Relaxed surfaces of NiCo3Pt4 (P4/mmm)

Miller indices refer to the conventional cell with roughly a = 5.4 Å, c = 3.7 Å. A slab's termination, or an adsorbate's site, needn't be the most stable one. Unless it was free, the lattice is the bulk crystal's, which may come from another functional.

A (201) slab (15 Co, 5 Ni and 20 Pt atoms, net moment 43.8 μB), relaxed in r2SCAN:
40
Lattice="5.3958 0 0 0 9.1019 0 0 0 22.9143" pbc="T T F"
Pt 1.344 3.591 7.107
Pt 4.051 3.591 7.107
Pt 1.345 8.142 7.128
Pt 4.051 8.142 7.128
Co 0 1.259 7.187
Co 2.698 1.263 7.177
Ni 0 5.796 7.181
Co 2.698 5.807 7.184
Co 0 4.258 9.229
Pt 1.353 1.992 9.31
Pt 4.043 1.992 9.31
Co 2.698 4.255 9.264
Pt 1.344 6.545 9.306
Pt 4.052 6.545 9.306
Ni 0 8.814 9.27
Co 2.698 8.782 9.273
Pt 1.342 0.433 11.456
Pt 4.054 0.433 11.456
Ni 0 2.704 11.457
Co 2.698 2.704 11.457
Pt 1.342 4.976 11.459
Pt 4.054 4.976 11.459
Co 0 7.255 11.457
Co 2.698 7.255 11.457
Pt 1.353 3.417 13.604
Pt 4.043 3.417 13.604
Ni 0 5.696 13.644
Co 2.698 5.728 13.641
Pt 1.344 7.966 13.608
Pt 4.052 7.966 13.608
Co 0 1.151 13.685
Co 2.698 1.153 13.65
Co 0 4.149 15.727
Co 2.698 4.145 15.737
Ni 0 8.714 15.733
Co 2.698 8.703 15.731
Pt 1.344 1.818 15.808
Pt 4.051 1.818 15.808
Pt 1.345 6.369 15.786
Pt 4.051 6.369 15.786

A (100) slab (12 Co, 4 Ni and 16 Pt atoms, net moment 35.1 μB), relaxed in r2SCAN:
32
Lattice="5.3958 0 0 0 7.33 0 0 0 25.0117" pbc="T T F"
Ni 0 0 7.374
Co 2.698 0 7.416
Pt 1.338 1.861 8.468
Pt 4.058 1.861 8.468
Pt 1.338 5.469 8.468
Pt 4.058 5.469 8.468
Co 0 0 9.734
Co 2.698 0 9.826
Co 0 3.665 9.788
Co 2.698 3.665 9.818
Pt 1.346 1.851 11.178
Pt 4.05 1.851 11.178
Pt 1.346 5.479 11.178
Pt 4.05 5.479 11.178
Ni 0 0 12.494
Co 2.698 0 12.46
Ni 0 3.665 12.517
Co 2.698 3.665 12.551
Pt 1.346 1.814 13.834
Pt 4.05 1.814 13.834
Pt 1.346 5.516 13.834
Pt 4.05 5.516 13.834
Co 0 0 15.224
Co 2.698 0 15.193
Co 2.698 3.665 15.186
Co 0 3.665 15.277
Pt 1.338 1.804 16.544
Pt 4.058 1.804 16.544
Pt 1.338 5.526 16.544
Pt 4.058 5.526 16.544
Ni 0 3.665 17.638
Co 2.698 3.665 17.596

A (101) slab (24 Co, 8 Ni and 32 Pt atoms, net moment 70.9 μB), relaxed in r2SCAN:
64
Lattice="8.4654 0 0 1.5867 8.3153 0 0 0 26.3471" pbc="T T F"
Co 1.584 4.926 7.312
Co 8.416 6.899 7.282
Pt 7.588 1.042 7.949
Pt 4.153 5.165 7.946
Pt 2.421 7.264 7.892
Pt 5.927 3.155 7.987
Co 8.356 3.399 8.541
Ni 6.613 5.492 8.578
Ni 1.54 1.256 8.652
Co 4.832 7.503 8.678
Pt 4.06 1.607 9.291
Pt 2.367 3.643 9.306
Pt 7.337 7.858 9.332
Pt 9.091 5.767 9.448
Co 4.853 3.987 10.138
Co 9.89 8.201 10.125
Co 6.539 1.942 10.161
Co 3.17 6.084 10.153
Pt 2.376 0.213 10.916
Pt 0.651 2.291 10.895
Pt 7.381 4.362 10.909
Pt 5.685 6.435 10.914
Co 4.886 0.561 11.596
Ni 3.181 2.618 11.611
Co 1.454 4.672 11.637
Ni 8.173 6.784 11.664
Pt 7.393 0.867 12.413
Pt 5.683 2.959 12.441
Pt 3.974 5.022 12.44
Pt 2.232 7.1 12.406
Co 1.441 1.197 13.169
Co 8.209 3.284 13.167
Co 6.488 5.372 13.178
Co 4.756 7.431 13.18
Pt 3.962 1.536 13.906
Pt 2.256 3.601 13.907
Pt 9.007 5.702 13.941
Pt 7.283 7.779 13.934
Ni 4.765 3.929 14.736
Co 3.072 6.011 14.71
Ni 9.79 8.122 14.683
Co 6.467 1.869 14.751
Pt 2.265 0.131 15.438
Pt 0.548 2.185 15.433
Pt 7.279 4.269 15.431
Pt 5.561 6.353 15.452
Co 4.8 0.504 16.186
Co 3.108 2.544 16.209
Co 1.364 4.59 16.194
Co 8.076 6.701 16.222
Pt 2.152 7.029 16.899
Pt 7.305 0.829 17.016
Pt 3.912 4.921 17.041
Pt 5.594 2.876 17.056
Co 8.124 3.223 17.669
Ni 6.411 5.285 17.695
Ni 1.3 1.096 17.769
Co 4.616 7.308 17.807
Pt 3.724 1.332 18.36
Pt 2.081 3.452 18.402
Pt 7.075 7.62 18.399
Pt 8.81 5.546 18.455
Co 2.798 5.93 19.036
Co 9.632 7.905 19.065
